Relaxed structures: Pm-3m TmAu(110) on Pna21 ZnGeN2(010)

3 cells of TmAu(110) on 2 of ZnGeN2(010), with [1-10] along [001]; the film is strained by +4.4% and +3.3% in the plane and −3.7% along its normal. The learned potential PET-MAD placed the film on the substrate, for up to three pairs of terminations. DFT then relaxed up to 6 Å on each side of the interface, with the rest of the substrate held and the rest of the film rigid, and the same atoms of each slab alone.

The interface (15 Au, 24 Ge, 48 N, 15 Tm and 24 Zn atoms), relaxed in r2SCAN+rVV10:
126
Lattice="5.1819 0 0 0 10.8784 0 0 0 43.2" pbc="T T F"
N 3.163 2.27 6.575
N 3.163 7.709 6.575
N 0.75 0.405 6.857
Zn 5.032 2.155 6.881
N 0.75 5.844 6.857
Zn 5.032 7.594 6.881
Ge 2.498 0.713 7.021
Ge 2.498 6.152 7.021
N 3.332 5.062 8.228
N 3.332 10.502 8.228
Zn 2.579 3.211 8.271
Ge 0.012 5.018 8.326
Zn 2.579 8.65 8.271
Ge 0.012 10.457 8.326
N 0.553 3.254 8.431
N 0.553 8.693 8.431
N 0.553 0.531 9.851
Ge 5.174 2.307 9.95
N 0.553 5.97 9.851
Ge 5.174 7.746 9.95
Zn 2.589 0.462 9.99
N 3.313 2.367 10.028
Zn 2.589 5.901 9.99
N 3.313 7.807 10.028
N 0.731 3.08 11.454
Ge 2.591 3.138 11.549
Zn 0.004 4.986 11.542
N 0.731 8.519 11.454
Ge 2.591 8.577 11.549
Zn 0.004 10.426 11.542
N 3.152 4.909 11.646
N 3.152 10.348 11.646
N 3.152 2.189 13.054
N 3.152 7.628 13.054
N 0.731 0.36 13.246
Ge 2.591 0.418 13.151
Zn 0.004 2.267 13.158
N 0.731 5.799 13.246
Ge 2.591 5.857 13.151
Zn 0.004 7.706 13.158
N 3.322 5.079 14.664
N 3.322 10.518 14.664
Zn 2.595 3.172 14.752
Ge 0 5.021 14.759
Zn 2.595 8.612 14.752
Ge 0 10.46 14.759
N 0.561 3.25 14.856
N 0.561 8.689 14.856
N 0.561 0.53 16.264
N 0.561 5.97 16.264
Zn 2.595 0.453 16.368
Ge 0 2.301 16.361
Zn 2.595 5.892 16.368
Ge 0 7.741 16.361
N 3.322 2.36 16.456
N 3.322 7.799 16.456
N 0.731 3.08 17.874
N 0.731 8.519 17.874
Ge 2.591 3.138 17.969
Zn 0.004 4.986 17.962
Ge 2.591 8.577 17.969
Zn 0.004 10.426 17.962
N 3.152 4.909 18.066
N 3.152 10.348 18.066
N 3.152 2.189 19.474
N 3.152 7.628 19.474
Ge 2.596 0.42 19.574
Zn 0.002 2.268 19.567
Ge 2.598 5.857 19.578
Zn 0 7.704 19.571
N 0.735 0.362 19.663
N 0.737 5.806 19.658
N 3.333 5.085 21.095
N 3.322 10.515 21.09
Zn 2.615 3.179 21.178
N 0.583 3.252 21.245
Ge 0.01 5.019 21.161
Zn 2.57 8.609 21.172
Ge 5.18 10.463 21.163
N 0.538 8.694 21.281
N 0.59 6.008 22.649
N 0.606 0.528 22.675
Zn 2.635 0.429 22.838
Ge 0.044 2.313 22.769
N 3.372 2.328 22.837
Ge 5.107 7.744 22.762
Zn 2.632 5.862 22.872
N 3.248 7.796 22.864
N 0.82 3.15 24.206
Zn 5.153 10.388 24.237
Zn 0.096 4.983 24.252
N 0.598 8.48 24.346
Ge 2.675 3.068 24.417
N 3.271 4.909 24.547
Ge 2.495 8.512 24.48
N 3.154 10.361 24.591
Tm 4.481 8.08 26.245
Tm 3.406 0.792 26.287
Tm 3.714 4.495 26.597
Au 0.902 2.625 26.765
Au 1.273 6.103 26.76
Au 0.86 10.386 26.89
Au 3.661 6.483 28.948
Au 3.662 10.002 28.922
Tm 1.111 4.559 29.04
Tm 1.253 8.225 28.954
Tm 1.104 1.023 29.095
Au 3.709 2.754 29.115
Tm 3.738 0.964 31.374
Au 1.147 2.777 31.374
Tm 3.738 4.59 31.374
Au 1.147 6.403 31.374
Tm 3.738 8.216 31.374
Au 1.147 10.03 31.374
Tm 1.141 0.967 33.843
Tm 1.141 4.593 33.843
Tm 1.141 8.219 33.843
Au 3.73 2.777 33.962
Au 3.73 6.403 33.962
Au 3.73 10.03 33.962
Au 1.136 2.784 36.139
Au 1.136 6.41 36.139
Au 1.136 10.036 36.139
Tm 3.733 0.969 36.356
Tm 3.733 4.595 36.356
Tm 3.733 8.221 36.356

The strained slab of Pm-3m TmAu(110) alone (15 Au and 15 Tm atoms), relaxed in r2SCAN+rVV10:
30
Lattice="5.1819 0 0 0 10.8784 0 0 0 23.04" pbc="T T F"
Tm 3.788 0.988 6.776
Tm 3.788 4.614 6.776
Tm 3.788 8.24 6.776
Au 1.195 2.801 6.929
Au 1.195 6.427 6.929
Au 1.195 10.053 6.929
Tm 1.197 0.988 9.13
Au 3.786 2.801 9.082
Tm 1.197 4.614 9.13
Au 3.786 6.427 9.082
Tm 1.197 8.24 9.13
Au 3.786 10.053 9.082
Tm 3.791 0.987 11.508
Au 1.2 2.8 11.508
Tm 3.791 4.613 11.508
Au 1.2 6.426 11.508
Tm 3.791 8.239 11.508
Au 1.2 10.052 11.508
Tm 1.195 0.99 13.977
Tm 1.195 4.616 13.977
Tm 1.195 8.242 13.977
Au 3.783 2.8 14.095
Au 3.783 6.426 14.095
Au 3.783 10.052 14.095
Au 1.189 2.806 16.273
Au 1.189 6.432 16.273
Au 1.189 10.059 16.273
Tm 3.787 0.992 16.49
Tm 3.787 4.618 16.49
Tm 3.787 8.244 16.49

The interface (15 Au, 24 Ge, 48 N, 15 Tm and 24 Zn atoms), relaxed in r2SCAN+rVV10:
126
Lattice="5.1819 0 0 0 10.8784 0 0 0 43.2" pbc="T T F"
N 0.705 3.039 6.597
N 0.705 8.478 6.597
N 3.161 4.91 6.849
N 3.161 10.349 6.849
Zn 5.066 4.74 6.916
Zn 5.066 10.179 6.916
Ge 2.374 3.295 7.005
Ge 2.374 8.735 7.005
N 3.169 2.18 8.221
N 3.169 7.619 8.221
Ge 2.58 0.425 8.326
Zn 5.179 2.222 8.276
Ge 2.58 5.865 8.326
Zn 5.179 7.662 8.276
N 0.723 0.347 8.431
N 0.723 5.786 8.431
N 3.314 5.092 9.855
N 3.314 10.531 9.855
N 0.551 3.241 10.035
Zn 2.585 3.19 9.983
Ge 5.177 5.018 9.962
Zn 2.585 8.63 9.983
N 0.551 8.68 10.035
Ge 5.177 10.457 9.962
N 0.561 0.53 11.453
N 0.561 5.97 11.453
Zn 2.595 0.453 11.557
Ge 0 2.301 11.55
N 3.322 2.36 11.645
Zn 2.595 5.892 11.557
Ge 0 7.741 11.55
N 3.322 7.799 11.645
N 0.731 3.08 13.063
N 0.731 8.519 13.063
Ge 2.591 3.138 13.158
Zn 0.004 4.986 13.151
Ge 2.591 8.577 13.158
Zn 0.004 10.426 13.151
N 3.152 4.909 13.255
N 3.152 10.348 13.255
N 3.152 2.189 14.663
N 3.152 7.628 14.663
Ge 2.591 0.418 14.76
Zn 0.004 2.267 14.767
Ge 2.591 5.857 14.76
Zn 0.004 7.706 14.767
N 0.731 0.36 14.855
N 0.731 5.799 14.855
N 3.322 5.079 16.273
N 3.322 10.518 16.273
Zn 2.595 3.172 16.361
Ge 0 5.021 16.368
Zn 2.595 8.612 16.361
Ge 0 10.46 16.368
N 0.561 3.25 16.465
N 0.561 8.689 16.465
N 0.561 0.53 17.873
N 0.561 5.97 17.873
Zn 2.595 0.453 17.977
Ge 0 2.301 17.97
Zn 2.595 5.892 17.977
Ge 0 7.741 17.97
N 3.322 2.36 18.065
N 3.322 7.799 18.065
N 0.731 3.08 19.483
N 0.731 8.519 19.483
Ge 2.588 3.135 19.582
Zn 0.004 4.982 19.562
Ge 2.588 8.564 19.585
Zn 5.178 10.418 19.559
N 3.156 4.903 19.669
N 3.145 10.339 19.671
Ge 2.56 0.415 21.147
N 3.137 2.185 21.098
N 3.153 7.628 21.097
Zn 5.172 2.279 21.187
N 0.734 5.8 21.244
Ge 2.591 5.857 21.162
Zn 0.007 7.702 21.193
N 0.701 0.377 21.259
N 3.336 5.059 22.676
N 3.27 10.524 22.692
Zn 2.622 3.185 22.837
Ge 0.019 5.054 22.784
Ge 5.138 10.461 22.758
N 0.584 3.276 22.862
Zn 2.613 8.599 22.861
N 0.574 8.724 22.856
Zn 2.368 0.709 24.12
N 0.599 6.022 24.223
Zn 2.538 6.004 24.244
N 0.435 0.525 24.283
Ge 0.055 2.399 24.427
Ge 0.092 7.815 24.43
N 3.387 7.768 24.518
N 3.343 2.357 24.612
Tm 4.359 0.185 26.221
Tm 3.475 3.656 26.417
Tm 3.453 7.514 26.638
Au 0.878 8.901 26.716
Au 1.07 5.536 26.815
Au 0.922 2.32 26.894
Tm 1.341 0.173 28.891
Au 3.828 1.884 28.874
Au 3.836 5.574 29.046
Au 3.927 9.469 28.962
Tm 1.185 3.873 29.122
Tm 1.101 7.418 29.094
Tm 3.778 0.2 31.4
Au 1.187 2.013 31.4
Tm 3.778 3.826 31.4
Au 1.187 5.639 31.4
Tm 3.778 7.452 31.4
Au 1.187 9.265 31.4
Tm 1.182 0.202 33.869
Tm 1.182 3.829 33.869
Tm 1.182 7.455 33.869
Au 3.77 2.013 33.987
Au 3.77 5.639 33.987
Au 3.77 9.265 33.987
Au 1.176 2.019 36.164
Au 1.176 5.645 36.164
Au 1.176 9.271 36.164
Tm 3.774 0.204 36.382
Tm 3.774 3.83 36.382
Tm 3.774 7.457 36.382
